Relaxed structures from a DFT study of Ga on Ge's site at the 30° Shockley partial in Ge (Fd-3m)

They can include metastable forms and reference structures, such as a clean host or a free molecule. Learned potentials proposed many of the starting structures, and made any amorphous part.

The defect in the perfect supercell (GaGe575), relaxed in r2SCAN:
576
Lattice="20.8635 -19.6703 0 20.8635 19.6703 0 0 0 16.0607" pbc="T T T"
Ge 20.863 -17.212 0
Ge 23.18 -16.393 0.001
Ge 16.228 -13.934 0
Ge 23.182 -13.933 0
Ge 18.545 -13.114 0
Ge 25.499 -13.114 0.001
Ge 11.591 -10.655 -0.001
Ge 18.547 -10.655 0
Ge 25.502 -10.654 0
Ge 13.909 -9.836 0
Ge 20.865 -9.836 0
Ge 27.819 -9.835 -0.001
Ge 13.91 -7.376 -0.001
Ge 20.865 -7.376 -0.001
Ge 27.817 -7.374 0.006
Ge 9.272 -6.557 0
Ge 16.227 -6.558 0
Ge 23.183 -6.558 0
Ge 9.273 -4.097 0
Ge 16.229 -4.098 -0.001
Ge 23.186 -4.099 -0.001
Ge 4.634 -3.279 0
Ge 11.59 -3.279 0
Ge 18.547 -3.28 0
Ge 25.504 -3.282 -0.001
Ge 4.636 -0.819 0
Ge 11.591 -0.819 0
Ge 18.547 -0.82 -0.001
Ge 25.503 -0.822 -0.001
Ge 32.451 -0.819 0.005
Ge 39.408 -0.823 -0.001
Ge 6.954 0 0.001
Ge 13.909 0 0
Ge 20.865 -0.001 0
Ge 27.821 -0.004 -0.001
Ge 6.955 2.46 0
Ge 13.909 2.461 -0.001
Ge 20.864 2.459 -0.001
Ge 27.819 2.456 -0.001
Ge 34.773 2.457 0
Ge 9.272 3.28 0.001
Ge 16.227 3.279 0
Ge 23.182 3.278 0
Ge 30.136 3.277 0
Ge 37.09 3.277 0
Ge 9.275 5.74 -0.001
Ge 16.225 5.739 -0.002
Ge 23.181 5.738 -0.001
Ge 30.136 5.737 -0.001
Ge 11.591 6.566 0
Ge 18.543 6.559 0
Ge 25.499 6.557 0
Ge 32.454 6.555 0
Ge 25.498 9.016 -0.001
Ge 20.859 9.836 0
Ge 27.816 9.835 0
Ge 13.916 9.85 0.013
Ge 27.817 12.295 0
Ge 16.214 13.1 0.013
Ge 23.178 13.113 0
Ge 23.18 15.573 -0.001
Ge 18.535 16.387 -0.001
Ge 20.861 19.668 0.001
Ge 19.703 -16.393 2.008
Ge 19.705 -13.934 2.007
Ge 26.661 -13.932 2.007
Ge 15.068 -13.115 2.008
Ge 22.022 -13.114 2.008
Ge 15.069 -10.655 2.007
Ge 22.024 -10.655 2.008
Ge 28.982 -10.651 2.006
Ge 10.431 -9.836 2.007
Ge 17.387 -9.836 2.008
Ge 24.341 -9.836 2.008
Ge 10.432 -7.376 2.007
Ge 17.387 -7.376 2.007
Ge 24.338 -7.376 2.01
Ge 31.303 -7.37 1.997
Ge 12.749 -6.557 2.007
Ge 19.705 -6.558 2.008
Ge 26.654 -6.559 2.01
Ge 33.632 -6.572 2
Ge 5.794 -4.097 2.007
Ge 12.751 -4.097 2.007
Ge 19.707 -4.099 2.007
Ge 26.664 -4.1 2.007
Ge 33.61 -4.108 1.996
Ge 8.112 -3.279 2.008
Ge 15.068 -3.279 2.007
Ge 22.025 -3.28 2.007
Ge 28.984 -3.284 2.002
Ge 35.927 -3.286 2.002
Ge 1.159 -0.82 2.007
Ge 8.114 -0.819 2.008
Ge 15.069 -0.819 2.007
Ge 22.025 -0.82 2.007
Ge 28.98 -0.823 2.007
Ge 35.93 -0.825 2.005
Ge 3.476 0 2.008
Ge 10.431 0 2.008
Ge 17.387 0 2.007
Ge 24.343 -0.002 2.007
Ge 31.295 0.004 2.009
Ge 38.247 -0.003 2.006
Ge 3.478 2.459 2.007
Ge 10.432 2.46 2.007
Ge 17.387 2.459 2.007
Ge 24.342 2.458 2.007
Ge 31.294 2.462 2.009
Ge 38.249 2.457 2.007
Ge 5.795 3.279 2.008
Ge 12.749 3.28 2.008
Ge 19.704 3.279 2.007
Ge 26.66 3.277 2.007
Ge 33.613 3.277 2.007
Ge 12.75 5.74 2.006
Ge 19.703 5.738 2.007
Ge 26.659 5.737 2.007
Ge 33.614 5.737 2.007
Ge 8.114 6.559 2.007
Ge 15.07 6.552 2.012
Ge 22.021 6.557 2.008
Ge 28.976 6.556 2.007
Ge 15.067 9.008 2.007
Ge 22.02 9.017 2.006
Ge 28.977 9.016 2.007
Ge 10.436 9.839 2.002
Ge 17.383 9.836 2.009
Ge 24.339 9.835 2.008
Ge 17.394 12.297 2.007
Ge 24.339 12.295 2.007
Ge 19.709 13.113 2.012
Ge 26.657 13.114 2.008
Ge 19.702 15.573 2.005
Ge 22.019 16.391 2.008
Ge 20.863 -17.212 4.015
Ge 23.181 -16.392 4.016
Ge 16.227 -13.934 4.015
Ge 23.183 -13.933 4.015
Ge 18.545 -13.115 4.015
Ge 25.5 -13.113 4.015
Ge 11.591 -10.654 4.015
Ge 18.546 -10.655 4.015
Ge 25.502 -10.654 4.015
Ge 13.908 -9.836 4.015
Ge 20.863 -9.836 4.016
Ge 27.82 -9.835 4.014
Ge 13.909 -7.376 4.015
Ge 20.862 -7.376 4.016
Ge 27.822 -7.375 4.014
Ge 9.272 -6.557 4.015
Ge 16.226 -6.557 4.015
Ge 23.179 -6.558 4.017
Ge 30.142 -6.561 4.009
Ge 9.273 -4.097 4.015
Ge 16.228 -4.098 4.015
Ge 23.184 -4.099 4.015
Ge 30.14 -4.1 4.013
Ge 37.087 -4.1 4.011
Ge 4.635 -3.278 4.016
Ge 11.59 -3.279 4.015
Ge 18.547 -3.28 4.015
Ge 25.503 -3.281 4.014
Ge 32.459 -3.284 4.008
Ge 4.636 -0.819 4.015
Ge 11.591 -0.819 4.015
Ge 18.547 -0.82 4.014
Ge 25.502 -0.821 4.014
Ge 32.454 -0.823 4.013
Ge 39.407 -0.822 4.014
Ge -0.002 -0.002 4.015
Ge 6.954 0 4.016
Ge 13.909 0 4.015
Ge 20.865 -0.001 4.015
Ge 27.82 -0.003 4.014
Ge 34.772 -0.004 4.014
Ge 6.955 2.46 4.015
Ge 13.909 2.46 4.015
Ge 20.864 2.459 4.014
Ge 27.819 2.457 4.015
Ge 34.772 2.456 4.015
Ge 9.273 3.28 4.016
Ge 16.229 3.275 4.017
Ge 23.182 3.278 4.015
Ge 30.135 3.28 4.017
Ge 37.089 3.276 4.015
Ge 9.274 5.74 4.015
Ge 16.229 5.734 4.018
Ge 23.181 5.737 4.014
Ge 30.135 5.739 4.016
Ge 11.592 6.56 4.015
Ge 18.545 6.557 4.016
Ge 25.499 6.556 4.015
Ge 32.453 6.556 4.015
Ge 11.592 9.02 4.012
Ge 18.544 9.017 4.014
Ge 25.499 9.016 4.014
Ge 13.911 9.836 4.014
Ge 20.862 9.835 4.016
Ge 27.817 9.836 4.015
Ge 13.904 12.297 4.016
Ge 20.867 12.295 4.017
Ge 27.818 12.295 4.014
Ge 16.226 13.109 4.013
Ge 23.183 13.113 4.017
Ge 23.18 15.573 4.015
Ge 18.542 16.389 4.014
Ge 19.703 -16.393 6.023
Ge 19.705 -13.934 6.022
Ge 26.661 -13.932 6.023
Ge 15.067 -13.115 6.023
Ge 22.023 -13.114 6.023
Ge 15.068 -10.655 6.022
Ge 22.024 -10.655 6.022
Ge 28.98 -10.652 6.023
Ge 10.431 -9.835 6.023
Ge 17.386 -9.836 6.023
Ge 24.342 -9.836 6.023
Ge 10.432 -7.375 6.022
Ge 17.385 -7.376 6.022
Ge 24.343 -7.376 6.022
Ge 31.296 -7.373 6.023
Ge 12.749 -6.557 6.023
Ge 19.701 -6.558 6.023
Ge 26.662 -6.559 6.023
Ge 33.616 -6.56 6.023
Ge 5.795 -4.097 6.023
Ge 12.75 -4.097 6.022
Ge 19.706 -4.098 6.022
Ge 26.663 -4.099 6.022
Ge 33.611 -4.099 6.022
Ge 8.113 -3.278 6.023
Ge 15.068 -3.279 6.023
Ge 22.024 -3.279 6.023
Ge 28.981 -3.282 6.023
Ge 35.93 -3.283 6.022
Ge 1.158 -0.82 6.022
Ge 8.114 -0.819 6.023
Ge 15.069 -0.819 6.023
Ge 22.024 -0.82 6.022
Ge 28.979 -0.822 6.022
Ge 35.93 -0.823 6.022
Ge 3.476 0 6.023
Ge 10.431 0.001 6.023
Ge 17.388 -0.003 6.023
Ge 24.342 -0.001 6.022
Ge 31.297 -0.003 6.022
Ge 38.247 -0.003 6.023
Ge 3.478 2.459 6.023
Ge 10.432 2.461 6.023
Ge 17.388 2.455 6.023
Ge 24.341 2.458 6.022
Ge 31.295 2.457 6.022
Ge 38.249 2.457 6.022
Ge 5.795 3.279 6.023
Ge 12.75 3.28 6.023
Ge 19.705 3.278 6.023
Ge 26.659 3.277 6.023
Ge 33.613 3.276 6.023
Ge 12.75 5.74 6.023
Ge 19.705 5.737 6.022
Ge 26.658 5.737 6.022
Ge 33.613 5.736 6.022
Ge 8.115 6.559 6.023
Ge 15.069 6.557 6.024
Ge 22.023 6.557 6.023
Ge 28.975 6.559 6.023
Ge 15.066 9.017 6.023
Ge 22.022 9.016 6.022
Ge 28.976 9.018 6.022
Ge 10.435 9.836 6.023
Ge 17.384 9.835 6.023
Ge 24.34 9.835 6.023
Ge 17.384 12.296 6.022
Ge 24.344 12.295 6.022
Ge 19.703 13.113 6.023
Ge 26.66 13.114 6.023
Ge 19.702 15.572 6.022
Ge 22.02 16.391 6.023
Ge 20.863 -17.212 8.03
Ge 23.181 -16.392 8.031
Ge 16.227 -13.934 8.03
Ge 23.183 -13.933 8.03
Ge 18.544 -13.115 8.03
Ge 25.5 -13.113 8.031
Ge 11.591 -10.654 8.03
Ge 18.546 -10.655 8.03
Ge 25.503 -10.653 8.03
Ge 13.908 -9.835 8.03
Ge 20.863 -9.836 8.03
Ge 27.821 -9.834 8.032
Ge 13.909 -7.376 8.03
Ge 20.862 -7.377 8.028
Ge 27.822 -7.375 8.031
Ge 9.272 -6.557 8.031
Ge 16.226 -6.557 8.031
Ge 23.179 -6.558 8.028
Ge 30.142 -6.56 8.037
Ge 9.272 -4.097 8.03
Ge 16.228 -4.097 8.03
Ge 23.184 -4.099 8.03
Ge 30.139 -4.1 8.032
Ge 37.087 -4.099 8.033
Ge 4.635 -3.278 8.031
Ge 11.59 -3.278 8.031
Ge 18.546 -3.28 8.031
Ge 25.503 -3.28 8.031
Ge 32.458 -3.284 8.037
Ge 4.636 -0.819 8.03
Ge 11.591 -0.819 8.03
Ge 18.547 -0.82 8.031
Ge 25.502 -0.821 8.029
Ge 32.453 -0.823 8.031
Ge 39.407 -0.821 8.031
Ge -0.003 -0.001 8.031
Ge 6.954 0.001 8.031
Ge 13.909 0 8.031
Ge 20.865 -0.001 8.031
Ge 27.82 -0.003 8.031
Ge 34.771 -0.004 8.032
Ge 6.955 2.46 8.03
Ge 13.909 2.46 8.031
Ge 20.864 2.459 8.03
Ge 27.819 2.458 8.03
Ge 34.772 2.456 8.03
Ge 9.273 3.28 8.031
Ge 16.228 3.276 8.03
Ge 23.182 3.278 8.031
Ge 30.135 3.28 8.028
Ge 37.089 3.276 8.03
Ge 9.274 5.74 8.031
Ge 16.229 5.734 8.029
Ge 23.181 5.737 8.03
Ge 30.135 5.739 8.029
Ge 11.592 6.56 8.032
Ge 18.545 6.557 8.03
Ge 25.499 6.557 8.031
Ge 32.453 6.556 8.03
Ge 11.591 9.02 8.034
Ge 18.544 9.017 8.031
Ge 25.499 9.016 8.03
Ge 13.911 9.836 8.033
Ge 20.862 9.835 8.03
Ge 27.817 9.836 8.031
Ge 13.904 12.297 8.028
Ge 20.867 12.295 8.028
Ge 27.818 12.295 8.031
Ge 16.225 13.11 8.032
Ge 23.183 13.113 8.029
Ge 23.18 15.573 8.03
Ge 18.541 16.389 8.031
Ge 19.703 -16.393 10.038
Ge 19.705 -13.934 10.037
Ge 26.661 -13.932 10.038
Ge 15.068 -13.114 10.038
Ge 22.022 -13.114 10.038
Ge 15.069 -10.654 10.037
Ge 22.024 -10.655 10.037
Ge 28.982 -10.651 10.04
Ge 10.431 -9.835 10.038
Ge 17.386 -9.836 10.038
Ge 24.341 -9.836 10.038
Ge 10.432 -7.375 10.038
Ge 17.387 -7.376 10.037
Ge 24.338 -7.376 10.034
Ge 31.302 -7.369 10.048
Ge 12.749 -6.557 10.039
Ge 19.705 -6.558 10.038
Ge 26.653 -6.559 10.036
Ge 33.631 -6.571 10.046
Ge 5.794 -4.097 10.038
Ge 12.75 -4.097 10.038
Ge 19.707 -4.099 10.037
Ge 26.663 -4.1 10.037
Ge 33.609 -4.106 10.048
Ge 8.112 -3.278 10.038
Ge 15.068 -3.279 10.038
Ge 22.024 -3.28 10.038
Ge 28.983 -3.284 10.044
Ge 35.927 -3.285 10.044
Ge 1.159 -0.82 10.038
Ge 8.114 -0.819 10.038
Ge 15.069 -0.819 10.038
Ge 22.025 -0.82 10.037
Ge 28.98 -0.823 10.037
Ge 35.929 -0.825 10.039
Ge 3.476 0 10.038
Ge 10.431 0.001 10.038
Ge 17.387 0 10.039
Ge 24.343 -0.002 10.038
Ge 31.294 0.005 10.036
Ge 38.246 -0.003 10.039
Ge 3.478 2.459 10.038
Ge 10.432 2.46 10.038
Ge 17.387 2.459 10.038
Ge 24.342 2.458 10.038
Ge 31.294 2.463 10.035
Ge 38.249 2.457 10.038
Ge 5.795 3.279 10.039
Ge 12.749 3.281 10.039
Ge 19.704 3.279 10.038
Ge 26.66 3.277 10.038
Ge 33.613 3.278 10.038
Ge 12.75 5.74 10.04
Ge 19.703 5.739 10.038
Ge 26.659 5.737 10.038
Ge 33.614 5.737 10.037
Ge 8.114 6.559 10.04
Ge 15.07 6.553 10.035
Ge 22.021 6.558 10.038
Ge 28.976 6.557 10.038
Ge 15.067 9.01 10.039
Ge 22.02 9.017 10.038
Ge 28.976 9.017 10.038
Ge 10.436 9.84 10.044
Ge 17.383 9.836 10.038
Ge 24.338 9.835 10.038
Ge 17.393 12.298 10.038
Ge 24.34 12.295 10.038
Ge 19.708 13.112 10.034
Ge 26.657 13.114 10.039
Ge 19.702 15.572 10.039
Ge 22.019 16.391 10.038
Ge 20.863 -17.212 12.045
Ge 23.18 -16.393 12.046
Ge 16.228 -13.933 12.045
Ge 23.182 -13.933 12.045
Ge 18.545 -13.114 12.046
Ge 25.499 -13.114 12.046
Ge 11.591 -10.655 12.045
Ge 18.547 -10.655 12.045
Ge 25.503 -10.654 12.045
Ge 13.909 -9.836 12.046
Ge 20.864 -9.836 12.046
Ge 27.819 -9.834 12.048
Ge 13.91 -7.376 12.045
Ge 20.865 -7.376 12.045
Ge 27.817 -7.373 12.038
Ge 9.272 -6.557 12.046
Ge 16.227 -6.558 12.046
Ge 23.183 -6.558 12.046
Ge 9.272 -4.097 12.045
Ge 16.228 -4.098 12.045
Ge 23.185 -4.099 12.045
Ge 30.149 -4.107 12.047
Ge 4.634 -3.278 12.046
Ge 11.59 -3.278 12.046
Ge 18.547 -3.28 12.046
Ge 25.503 -3.282 12.046
Ge 4.636 -0.819 12.046
Ge 11.591 -0.818 12.046
Ge 18.547 -0.82 12.045
Ge 25.503 -0.822 12.045
Ge 32.451 -0.818 12.038
Ge 39.407 -0.822 12.046
Ge 6.953 0 12.046
Ge 13.909 0.001 12.046
Ge 20.865 -0.001 12.046
Ge 27.821 -0.003 12.046
Ge 34.77 -0.003 12.047
Ge 6.955 2.46 12.046
Ge 13.909 2.461 12.046
Ge 20.864 2.459 12.045
Ge 27.819 2.457 12.045
Ge 34.773 2.457 12.044
Ge 9.273 3.28 12.046
Ge 16.227 3.28 12.046
Ge 23.182 3.278 12.046
Ge 30.136 3.278 12.046
Ge 37.09 3.277 12.046
Ge 9.275 5.74 12.047
Ge 16.225 5.739 12.047
Ge 23.181 5.738 12.045
Ge 30.136 5.738 12.045
Ge 11.591 6.565 12.047
Ge 18.543 6.559 12.046
Ge 25.499 6.557 12.046
Ge 32.454 6.556 12.046
Ge 18.54 9.019 12.047
Ge 25.498 9.016 12.045
Ge 20.859 9.836 12.046
Ge 27.816 9.835 12.046
Ge 13.915 9.851 12.036
Ge 20.86 12.296 12.047
Ge 27.817 12.295 12.045
Ge 16.213 13.1 12.034
Ge 23.178 13.113 12.046
Ge 23.179 15.573 12.046
Ge 18.536 16.387 12.047
Ge 20.861 19.668 12.046
Ge 30.133 -6.571 12.063
Ge 37.083 -4.107 12.053
Ge 32.465 -3.273 12.063
Ge 11.597 9.026 12.054
Ge 13.897 12.304 12.069
Ge 19.706 -16.389 14.053
Ge 19.707 -13.931 14.053
Ge 26.657 -13.937 14.053
Ge 15.068 -13.115 14.053
Ge 22.024 -13.112 14.053
Ge 15.069 -10.655 14.053
Ge 22.026 -10.653 14.053
Ge 28.979 -10.662 14.053
Ge 10.431 -9.836 14.053
Ge 17.387 -9.836 14.053
Ge 24.343 -9.835 14.053
Ge 31.281 -9.82 14.053
Ge 10.432 -7.376 14.053
Ge 17.387 -7.376 14.053
Ge 24.345 -7.375 14.053
Ge 31.322 -7.367 14.053
Ge 12.75 -6.558 14.053
Ge 19.705 -6.558 14.053
Ge 26.662 -6.56 14.053
Ga 33.614 -6.559 14.054
Ge 5.794 -4.097 14.053
Ge 12.75 -4.097 14.053
Ge 19.707 -4.098 14.053
Ge 26.666 -4.1 14.052
Ge 33.615 -4.125 14.053
Ge 8.112 -3.278 14.054
Ge 15.068 -3.279 14.053
Ge 22.025 -3.28 14.053
Ge 28.986 -3.285 14.052
Ge 35.911 -3.272 14.053
Ge 1.157 -0.821 14.053
Ge 8.114 -0.818 14.053
Ge 15.069 -0.819 14.053
Ge 22.025 -0.82 14.053
Ge 28.981 -0.825 14.052
Ge 35.939 -0.818 14.052
Ge 3.474 -0.002 14.054
Ge 10.431 0.001 14.054
Ge 17.387 -0.001 14.053
Ge 24.343 -0.002 14.053
Ge 31.298 -0.003 14.053
Ge 38.251 0.005 14.054
Ge 3.475 2.457 14.053
Ge 10.432 2.461 14.053
Ge 17.387 2.459 14.053
Ge 24.342 2.458 14.053
Ge 31.295 2.457 14.052
Ge 38.253 2.462 14.052
Ge 5.792 3.275 14.054
Ge 12.749 3.281 14.054
Ge 19.704 3.279 14.053
Ge 26.66 3.277 14.053
Ge 33.613 3.276 14.053
Ge 12.75 5.742 14.053
Ge 19.703 5.739 14.053
Ge 26.659 5.737 14.053
Ge 33.614 5.736 14.053
Ge 8.108 6.553 14.054
Ge 15.066 6.565 14.054
Ge 22.021 6.558 14.053
Ge 28.976 6.557 14.053
Ge 15.057 9.026 14.054
Ge 22.02 9.018 14.053
Ge 28.976 9.017 14.053
Ge 17.378 9.84 14.054
Ge 24.338 9.836 14.053
Ge 17.373 12.301 14.053
Ge 24.34 12.295 14.053
Ge 19.694 13.111 14.053
Ge 26.657 13.114 14.054
Ge 19.7 15.571 14.053
Ge 22.017 16.39 14.053
Ge 30.133 -6.571 16.044
Ge 32.464 -3.274 16.043
Ge 13.898 12.303 16.037
Ge 30.148 -4.107 16.058
Ge 37.082 -4.107 16.051
Ge 34.771 -0.003 16.059
Ge 11.597 9.026 16.052
Ge 18.54 9.019 16.059
Ge 20.86 12.296 16.059
